Relaxed structures from a DFT study of the fcc Ir(111) / MnP-type PtSi(010) junction

They can include metastable forms and reference structures, such as a clean host or a free molecule. Learned potentials proposed many of the starting structures, and made any amorphous part.

The stack (75 Ir, 43 Pt and 43 Si atoms), relaxed in r2SCAN under constraints:
161
Lattice="8.1697 0 0 -4.4399 12.0133 0 0 0 36" pbc="T T F"
Ir 0.011 1.64 6.5
Ir 2.734 1.64 6.5
Ir 5.457 1.64 6.5
Ir -1.422 4.043 6.5
Ir 1.302 4.043 6.5
Ir 4.025 4.043 6.5
Ir -0.131 6.446 6.5
Ir 2.592 6.446 6.5
Ir 5.315 6.446 6.5
Ir -1.564 8.848 6.5
Ir 1.16 8.848 6.5
Ir 3.883 8.848 6.5
Ir -2.996 11.251 6.5
Ir -0.273 11.251 6.5
Ir 2.45 11.251 6.5
Ir 1.385 0.832 8.707
Ir 4.108 0.832 8.707
Ir 6.831 0.832 8.707
Ir -0.048 3.234 8.707
Ir 2.675 3.234 8.707
Ir 5.398 3.234 8.707
Ir -1.481 5.637 8.707
Ir 1.243 5.637 8.707
Ir 3.966 5.637 8.707
Ir -2.913 8.04 8.707
Ir -0.19 8.04 8.707
Ir 2.533 8.04 8.707
Ir -1.623 10.442 8.707
Ir 1.101 10.442 8.707
Ir 3.824 10.442 8.707
Ir 0.023 0.019 10.883
Ir 2.752 0.017 10.882
Ir 5.487 0.017 10.885
Ir 1.328 2.429 10.885
Ir 4.052 2.432 10.887
Ir 6.772 2.418 10.901
Ir -0.105 4.827 10.891
Ir 2.624 4.841 10.903
Ir 5.342 4.833 10.881
Ir -1.546 7.227 10.898
Ir 1.19 7.212 10.894
Ir 3.906 7.239 10.909
Ir -2.973 9.625 10.895
Ir -0.253 9.628 10.892
Ir 2.472 9.62 10.902
Ir -0.303 11.251 13.046
Ir -0.026 1.601 13.091
Ir 2.693 1.627 13.071
Ir 5.426 1.612 13.102
Ir -1.442 4.01 13.092
Ir 1.285 4.022 13.083
Ir 4.002 4.037 13.098
Ir -0.166 6.41 13.106
Ir 2.58 6.422 13.141
Ir 5.276 6.418 13.111
Ir -1.59 8.811 13.113
Ir 1.135 8.788 13.091
Ir 3.858 8.803 13.142
Ir -3.068 11.227 13.077
Ir 2.401 11.228 13.103
Ir 2.684 3.23 15.238
Ir 0.989 10.376 15.242
Ir -1.692 10.45 15.203
Ir 1.377 0.792 15.287
Ir 4.025 0.809 15.311
Ir -0.088 3.218 15.339
Ir 5.378 3.241 15.268
Ir -1.5 5.626 15.292
Ir -0.182 7.987 15.274
Ir 3.793 10.424 15.29
Ir 1.211 5.631 15.394
Ir 2.486 8.077 15.395
Ir 6.756 0.808 15.523
Ir -2.879 8.041 15.487
Ir 3.994 5.615 15.559
Si 0.079 1.664 17.132
Si 1.335 3.941 17.107
Si 5.241 1.729 17.208
Si 2.468 6.484 17.241
Si 1.852 11.202 17.233
Si 5.502 6.541 17.348
Si -2.431 9.459 17.325
Pt -0.551 10.976 17.519
Pt 2.816 2.04 17.684
Pt 5.085 4.096 17.827
Pt -0.415 5.671 17.81
Pt 1.023 8.308 17.826
Pt 3.43 9.656 17.934
Pt -3.104 11.861 18.049
Pt 5.563 0.321 19.339
Si -1.25 3.974 19.338
Pt 3.591 5.844 19.394
Pt -2.905 8.089 19.375
Si 3.521 3.355 19.496
Si -0.595 7.321 19.455
Si 3.107 0.092 19.586
Pt -0.206 1.776 19.607
Pt 1.248 4.243 19.579
Si 2.656 8.053 19.587
Si 3.344 11.336 19.625
Pt -0.443 9.668 19.866
Pt 3.875 1.779 21.302
Si 6.269 1.916 21.279
Si 1.485 2.603 21.317
Pt 5.369 4.243 21.255
Si 2.073 5.89 21.312
Si 5.439 6.625 21.267
Si 1.261 10.642 21.259
Pt 1.412 0.185 21.439
Pt -0.383 5.782 21.373
Pt 3.608 9.729 21.384
Si -2.165 9.875 21.39
Pt 1.18 8.173 21.529
Pt 5.451 0.157 23.135
Si -1.234 4.028 23.136
Pt 3.697 5.687 23.134
Si 3.031 0.006 23.198
Pt -0.315 1.721 23.155
Si 3.59 3.308 23.167
Pt 1.212 4.144 23.168
Si -0.631 7.306 23.191
Si 2.802 7.977 23.234
Pt -2.964 8.159 23.154
Pt -0.516 9.722 23.234
Si 3.362 11.326 23.191
Pt 1.389 0.191 24.995
Pt 3.85 1.734 24.995
Si 6.277 1.883 24.995
Si 1.479 2.582 24.995
Pt 5.355 4.195 24.995
Pt -0.353 5.738 24.995
Si 2.074 5.887 24.995
Si 5.446 6.587 24.995
Pt 1.152 8.2 24.995
Pt 3.614 9.743 24.995
Si -2.13 9.892 24.995
Si 1.243 10.591 24.995
Pt 5.417 0.141 26.824
Pt -0.292 1.684 26.824
Si 3.584 3.297 26.824
Si -1.213 3.996 26.824
Pt 1.213 4.145 26.824
Pt 3.675 5.688 26.824
Si -0.619 7.301 26.824
Si 2.753 8.001 26.824
Pt -2.99 8.15 26.824
Pt -0.528 9.693 26.824
Si 3.348 11.305 26.824
Si -1.45 12.005 26.824
Pt 1.389 0.191 28.653
Pt 3.85 1.734 28.653
Si 6.277 1.883 28.653
Si 1.479 2.582 28.653
Pt 5.355 4.195 28.653
Pt -0.353 5.738 28.653
Si 2.074 5.887 28.653
Si 5.446 6.587 28.653
Pt 1.152 8.2 28.653
Pt 3.614 9.743 28.653
Si -2.13 9.892 28.653
Si 1.243 10.591 28.653

The stack (74 Ir, 42 Pt and 42 Si atoms), relaxed in r2SCAN under constraints:
158
Lattice="8.1697 0 0 -4.4399 12.0133 0 0 0 36" pbc="T T F"
Ir 0.011 1.64 6.5
Ir 2.734 1.64 6.5
Ir 5.457 1.64 6.5
Ir -1.422 4.043 6.5
Ir 1.302 4.043 6.5
Ir 4.025 4.043 6.5
Ir -0.131 6.446 6.5
Ir 2.592 6.446 6.5
Ir 5.315 6.446 6.5
Ir -1.564 8.848 6.5
Ir 1.16 8.848 6.5
Ir 3.883 8.848 6.5
Ir -2.996 11.251 6.5
Ir -0.273 11.251 6.5
Ir 2.45 11.251 6.5
Ir 1.385 0.832 8.707
Ir 4.108 0.832 8.707
Ir 6.831 0.832 8.707
Ir -0.048 3.234 8.707
Ir 2.675 3.234 8.707
Ir 5.398 3.234 8.707
Ir -1.481 5.637 8.707
Ir 1.243 5.637 8.707
Ir 3.966 5.637 8.707
Ir -2.913 8.04 8.707
Ir -0.19 8.04 8.707
Ir 2.533 8.04 8.707
Ir -1.623 10.442 8.707
Ir 1.101 10.442 8.707
Ir 3.824 10.442 8.707
Ir 0.029 0.03 10.892
Ir 2.76 0.026 10.889
Ir 5.478 0.034 10.881
Ir 1.317 2.436 10.894
Ir 4.043 2.422 10.887
Ir 6.778 2.423 10.899
Ir -0.113 4.82 10.909
Ir 2.627 4.812 10.889
Ir 5.345 4.827 10.885
Ir -1.529 7.221 10.891
Ir 1.184 7.225 10.895
Ir 3.903 7.233 10.88
Ir -2.967 9.636 10.892
Ir -0.25 9.626 10.885
Ir 2.482 9.63 10.882
Ir -0.029 1.612 13.111
Ir 2.693 1.601 13.1
Ir 5.425 1.604 13.123
Ir -1.462 4.029 13.132
Ir 3.988 4.001 13.093
Ir 1.265 4.054 13.112
Ir -0.158 6.438 13.122
Ir 2.564 6.406 13.082
Ir 5.261 6.442 13.075
Ir -1.573 8.828 13.112
Ir 1.136 8.842 13.102
Ir 3.837 8.837 13.101
Ir -3.04 11.25 13.097
Ir -0.283 11.222 13.082
Ir 2.366 11.208 13.075
Ir -0.164 8.083 15.245
Ir 1.324 0.819 15.281
Ir 4.071 0.837 15.322
Ir 6.772 0.769 15.275
Ir -0.072 3.209 15.316
Ir 2.63 3.204 15.259
Ir -1.525 5.633 15.315
Ir 3.985 5.575 15.274
Ir 2.544 7.924 15.274
Ir -2.941 8.065 15.342
Ir -1.655 10.416 15.272
Ir 3.726 10.417 15.257
Ir 5.403 3.201 15.39
Ir 1.205 5.613 15.461
Si -3.05 9.79 17.047
Pt 1.671 9.786 16.959
Si -0.205 11.122 16.955
Si 6.918 2.232 17.23
Si 2.779 6.449 17.212
Si -0.294 5.652 17.326
Si 3.581 1.689 17.422
Pt 1.269 2.409 17.569
Pt 3.924 4.05 17.608
Pt 5.349 6.541 17.599
Pt 3.422 11.885 17.583
Pt -0.366 8.045 17.857
Si 1.441 8.914 19.125
Pt 3.873 0.012 19.217
Si 1.481 0.751 19.206
Pt 5.474 2.407 19.236
Pt -0.327 4.024 19.204
Si 2.173 4.084 19.209
Si 5.546 4.858 19.248
Si 6.336 0.091 19.308
Pt 1.268 6.334 19.327
Si -2.167 8.095 19.343
Pt -3.078 10.36 19.348
Pt 3.578 7.868 19.382
Pt 1.286 2.391 21.049
Si -1.344 10.264 21.021
Pt 1.071 10.412 20.984
Si 3.634 1.527 21.074
Si 7.032 2.22 21.065
Pt 3.762 3.908 21.117
Si -0.519 5.534 21.07
Si 2.86 6.213 21.111
Pt -0.456 7.949 21.101
Si 3.405 9.536 21.078
Pt 5.284 6.352 21.167
Pt 3.529 11.949 21.201
Si 6.331 0.107 22.945
Si 1.556 0.824 22.9
Pt 5.421 2.394 22.913
Pt -0.279 3.96 22.9
Si 2.146 4.107 22.917
Si 5.535 4.776 22.948
Pt 1.242 6.426 22.904
Pt 3.693 7.984 22.924
Si -2.035 8.123 22.915
Si 1.302 8.831 22.872
Pt -2.946 10.42 22.908
Pt -0.526 11.961 22.904
Si 3.674 1.526 24.737
Si 7.046 2.226 24.737
Pt 1.303 2.375 24.737
Pt 3.765 3.918 24.737
Si -0.529 5.531 24.737
Si 2.843 6.23 24.737
Pt 5.269 6.379 24.737
Pt -0.439 7.922 24.737
Si 3.437 9.535 24.737
Si -1.36 10.235 24.737
Pt 1.066 10.384 24.737
Pt 3.528 11.927 24.737
Si 6.366 0.112 26.566
Si 1.569 0.812 26.566
Pt 5.445 2.425 26.566
Pt -0.263 3.968 26.566
Si 2.163 4.117 26.566
Si 5.535 4.816 26.566
Pt 1.242 6.429 26.566
Pt 3.703 7.972 26.566
Si -2.04 8.121 26.566
Si 1.332 8.821 26.566
Pt -2.962 10.434 26.566
Pt -0.5 11.977 26.566
Si 3.674 1.526 28.395
Si 7.046 2.226 28.395
Pt 1.303 2.375 28.395
Pt 3.765 3.918 28.395
Si -0.529 5.531 28.395
Si 2.843 6.23 28.395
Pt 5.269 6.379 28.395
Pt -0.439 7.922 28.395
Si 3.437 9.535 28.395
Si -1.36 10.235 28.395
Pt 1.066 10.384 28.395
Pt 3.528 11.927 28.395

The stack (75 Ir, 41 Pt and 41 Si atoms), relaxed in r2SCAN under constraints:
157
Lattice="8.1697 0 0 -4.4399 12.0133 0 0 0 36" pbc="T T F"
Ir 0.011 1.64 6.5
Ir 2.734 1.64 6.5
Ir 5.457 1.64 6.5
Ir -1.422 4.043 6.5
Ir 1.302 4.043 6.5
Ir 4.025 4.043 6.5
Ir -0.131 6.446 6.5
Ir 2.592 6.446 6.5
Ir 5.315 6.446 6.5
Ir -1.564 8.848 6.5
Ir 1.16 8.848 6.5
Ir 3.883 8.848 6.5
Ir -2.996 11.251 6.5
Ir -0.273 11.251 6.5
Ir 2.45 11.251 6.5
Ir 1.385 0.832 8.707
Ir 4.108 0.832 8.707
Ir 6.831 0.832 8.707
Ir -0.048 3.234 8.707
Ir 2.675 3.234 8.707
Ir 5.398 3.234 8.707
Ir -1.481 5.637 8.707
Ir 1.243 5.637 8.707
Ir 3.966 5.637 8.707
Ir -2.913 8.04 8.707
Ir -0.19 8.04 8.707
Ir 2.533 8.04 8.707
Ir -1.623 10.442 8.707
Ir 1.101 10.442 8.707
Ir 3.824 10.442 8.707
Ir 0.031 0.018 10.874
Ir 2.762 0.015 10.876
Ir 5.484 0.024 10.885
Ir 1.322 2.438 10.885
Ir 4.047 2.43 10.902
Ir 6.773 2.428 10.889
Ir -0.106 4.833 10.905
Ir 2.613 4.823 10.903
Ir 5.339 4.834 10.911
Ir -1.535 7.229 10.896
Ir 1.181 7.235 10.894
Ir 3.903 7.223 10.895
Ir -2.973 9.635 10.898
Ir -0.248 9.622 10.893
Ir 2.482 9.625 10.885
Ir -0.017 1.619 13.073
Ir 2.69 1.606 13.062
Ir 5.428 1.626 13.09
Ir -1.457 4.018 13.117
Ir 1.264 4.02 13.127
Ir 3.987 4.004 13.121
Ir -0.171 6.427 13.114
Ir 2.571 6.408 13.118
Ir 5.272 6.453 13.105
Ir -1.612 8.835 13.111
Ir 1.131 8.824 13.098
Ir 3.856 8.824 13.113
Ir -3.034 11.237 13.09
Ir -0.296 11.227 13.096
Ir 2.402 11.211 13.081
Ir 1.37 0.829 15.279
Ir 4.042 0.787 15.266
Ir 6.873 0.783 15.253
Ir -0.081 3.207 15.323
Ir 5.381 3.205 15.335
Ir -1.534 5.639 15.323
Ir 3.947 5.607 15.308
Ir -0.209 8.02 15.262
Ir 2.475 7.998 15.309
Ir -1.652 10.447 15.302
Ir 1.063 10.417 15.278
Ir 3.806 10.469 15.304
Ir 2.619 3.184 15.358
Ir 1.225 5.596 15.396
Ir -2.964 8.035 15.384
Si 5.484 1.475 16.995
Si -0.304 4.739 17.189
Si 2.69 4.736 17.175
Si 3.641 8.977 17.197
Si -1.166 9.676 17.416
Pt 2.747 1.592 17.565
Pt 5.148 4.676 17.648
Pt -1.496 7.236 17.596
Pt 1.125 8.805 17.577
Pt 2.635 11.347 17.577
Si 4.192 2.965 18.969
Si 1.273 2.465 19.125
Pt -1.039 3.315 19.132
Si 0.324 7.145 19.139
Pt 1.3 4.929 19.168
Si 5.016 6.432 19.19
Pt -3.012 8.931 19.178
Si 0.9 10.539 19.158
Si -3.921 11.215 19.214
Pt 5.517 0.952 19.316
Pt 2.8 7.397 19.322
Pt -1.468 11.345 19.252
Si 7.224 1.778 20.943
Pt 1.36 0.887 21.027
Si 3.802 1.05 21.022
Pt 2.89 3.355 21.001
Si -0.396 5.005 20.959
Si 2.98 5.74 20.989
Pt -1.302 7.352 20.992
Pt 1.098 8.953 21.044
Si 3.558 9.068 21.006
Si -1.24 9.748 21.001
Pt 5.346 4.934 21.094
Pt 2.656 11.361 21.13
Si 1.123 2.471 22.836
Si 4.508 3.182 22.826
Pt 6.944 3.311 22.811
Pt 1.213 4.868 22.84
Si 0.284 7.165 22.823
Pt 2.717 7.321 22.832
Pt -2.985 8.866 22.828
Pt -1.476 11.33 22.835
Pt 5.414 0.882 22.87
Si 5.09 6.483 22.854
Si 0.88 10.491 22.862
Si -3.894 11.163 22.876
Pt 1.383 0.899 24.664
Si 3.81 1.048 24.664
Si 7.182 1.748 24.664
Pt 2.888 3.361 24.664
Pt 5.35 4.903 24.664
Si -0.394 5.052 24.664
Si 2.979 5.752 24.664
Pt -1.315 7.365 24.664
Pt 1.146 8.908 24.664
Si 3.573 9.057 24.664
Si -1.224 9.757 24.664
Pt 2.651 11.369 24.664
Pt 5.411 0.849 26.493
Si 1.117 2.462 26.493
Si 4.489 3.161 26.493
Pt 6.916 3.311 26.493
Pt 1.208 4.853 26.493
Si 5.084 6.466 26.493
Si 0.286 7.166 26.493
Pt 2.713 7.315 26.493
Pt -2.995 8.858 26.493
Si 0.88 10.471 26.493
Si -3.917 11.17 26.493
Pt -1.49 11.319 26.493
Pt 1.383 0.899 28.322
Si 3.81 1.048 28.322
Si 7.182 1.748 28.322
Pt 2.888 3.361 28.322
Pt 5.35 4.903 28.322
Si -0.394 5.052 28.322
Si 2.979 5.752 28.322
Pt -1.315 7.365 28.322
Pt 1.146 8.908 28.322
Si 3.573 9.057 28.322
Si -1.224 9.757 28.322
Pt 2.651 11.369 28.322

One of the parted halves (75 Ir atoms), relaxed in r2SCAN with the first 30 atoms held:
75
Lattice="8.1697 0 0 -4.4399 12.0133 0 0 0 36" pbc="T T F"
Ir 0.011 1.64 6.5
Ir 2.734 1.64 6.5
Ir 5.457 1.64 6.5
Ir -1.422 4.043 6.5
Ir 1.302 4.043 6.5
Ir 4.025 4.043 6.5
Ir -0.131 6.446 6.5
Ir 2.592 6.446 6.5
Ir 5.315 6.446 6.5
Ir -1.564 8.848 6.5
Ir 1.16 8.848 6.5
Ir 3.883 8.848 6.5
Ir -2.996 11.251 6.5
Ir -0.273 11.251 6.5
Ir 2.45 11.251 6.5
Ir 1.385 0.832 8.707
Ir 4.108 0.832 8.707
Ir 6.831 0.832 8.707
Ir -0.048 3.234 8.707
Ir 2.675 3.234 8.707
Ir 5.398 3.234 8.707
Ir -1.481 5.637 8.707
Ir 1.243 5.637 8.707
Ir 3.966 5.637 8.707
Ir -2.913 8.04 8.707
Ir -0.19 8.04 8.707
Ir 2.533 8.04 8.707
Ir -1.623 10.442 8.707
Ir 1.101 10.442 8.707
Ir 3.824 10.442 8.707
Ir 0.037 0.022 10.902
Ir 2.76 0.021 10.902
Ir 5.484 0.022 10.902
Ir 1.328 2.424 10.902
Ir 4.051 2.424 10.902
Ir 6.774 2.424 10.902
Ir -0.106 4.826 10.902
Ir 2.617 4.826 10.902
Ir 5.341 4.827 10.902
Ir -1.538 7.229 10.901
Ir 1.185 7.229 10.901
Ir 3.908 7.229 10.901
Ir -2.971 9.632 10.901
Ir -0.248 9.632 10.901
Ir 2.475 9.632 10.901
Ir -0.018 1.614 13.107
Ir 2.705 1.615 13.108
Ir 5.428 1.614 13.108
Ir -1.452 4.017 13.107
Ir 1.271 4.017 13.107
Ir 3.995 4.017 13.108
Ir -0.162 6.42 13.107
Ir 2.56 6.42 13.107
Ir 5.284 6.419 13.106
Ir -1.595 8.823 13.106
Ir 1.128 8.823 13.107
Ir 3.852 8.822 13.106
Ir -3.026 11.225 13.106
Ir -0.302 11.225 13.107
Ir 2.421 11.225 13.107
Ir 1.353 0.8 15.262
Ir 4.075 0.803 15.262
Ir 6.797 0.804 15.262
Ir -0.083 3.207 15.262
Ir 2.639 3.208 15.262
Ir 5.365 3.203 15.263
Ir -1.519 5.611 15.261
Ir 1.207 5.607 15.262
Ir 3.929 5.611 15.261
Ir -2.947 8.01 15.26
Ir -0.225 8.013 15.261
Ir 2.496 8.013 15.261
Ir -1.658 10.416 15.261
Ir 1.067 10.412 15.262
Ir 3.79 10.415 15.26

One of the parted halves (42 Pt and 42 Si atoms), relaxed in r2SCAN with the first 36 atoms held:
84
Lattice="8.1697 0 0 -4.4399 12.0133 0 0 0 36" pbc="T T F"
Si 7.694 0.839 24.801
Si 2.896 1.538 24.801
Pt 5.323 1.687 24.801
Pt -0.385 3.23 24.801
Si 3.49 4.843 24.801
Si -1.307 5.543 24.801
Pt 1.12 5.692 24.801
Pt 3.581 7.235 24.801
Si -0.713 8.847 24.801
Si 2.66 9.547 24.801
Pt -3.084 9.696 24.801
Pt -0.622 11.239 24.801
Si 5.589 0.124 26.63
Pt 1.295 1.737 26.63
Pt 3.757 3.28 26.63
Si 6.183 3.429 26.63
Si 1.386 4.129 26.63
Pt 5.261 5.742 26.63
Pt -0.447 7.285 26.63
Si 1.98 7.434 26.63
Si -2.818 8.133 26.63
Pt 1.058 9.746 26.63
Pt 3.52 11.289 26.63
Si -2.223 11.438 26.63
Si 7.694 0.839 28.459
Si 2.896 1.538 28.459
Pt 5.323 1.687 28.459
Pt -0.385 3.23 28.459
Si 3.49 4.843 28.459
Si -1.307 5.543 28.459
Pt 1.12 5.692 28.459
Pt 3.581 7.235 28.459
Si -0.713 8.847 28.459
Si 2.66 9.547 28.459
Pt -3.084 9.696 28.459
Pt -0.622 11.239 28.459
Si 7.627 0.913 17.467
Si 2.985 1.494 17.525
Si 3.425 4.918 17.468
Si -1.22 5.5 17.524
Si -0.779 8.921 17.465
Si 2.747 9.504 17.526
Pt 5.395 1.754 17.668
Pt -0.323 3.295 17.703
Pt 1.192 5.758 17.668
Pt 3.644 7.3 17.704
Pt -3.011 9.763 17.667
Pt -0.557 11.302 17.704
Si 5.571 0.102 19.289
Pt 3.719 3.327 19.32
Si 6.156 3.406 19.307
Si 1.368 4.106 19.289
Pt -0.484 7.332 19.318
Si 1.954 7.41 19.308
Si -2.835 8.111 19.288
Pt 3.482 11.336 19.318
Si -2.249 11.413 19.307
Pt 1.336 1.702 19.358
Pt 5.301 5.707 19.361
Pt 1.098 9.711 19.363
Si 7.685 0.845 21.138
Pt 5.323 1.693 21.148
Si 3.482 4.85 21.138
Pt 1.12 5.697 21.147
Si -0.722 8.854 21.137
Pt -3.083 9.702 21.147
Si 2.905 1.533 21.151
Pt -0.382 3.234 21.181
Si -1.297 5.538 21.151
Pt 3.585 7.239 21.183
Si 2.669 9.543 21.152
Pt -0.619 11.243 21.183
Si 5.576 0.117 22.973
Pt 1.289 1.718 22.982
Pt 3.737 3.275 22.969
Si 6.168 3.42 22.982
Si 1.373 4.122 22.973
Pt 5.256 5.722 22.983
Pt -0.466 7.279 22.968
Si 1.964 7.424 22.983
Si -2.831 8.126 22.973
Pt 1.052 9.727 22.984
Pt 3.5 11.283 22.968
Si -2.239 11.429 22.983
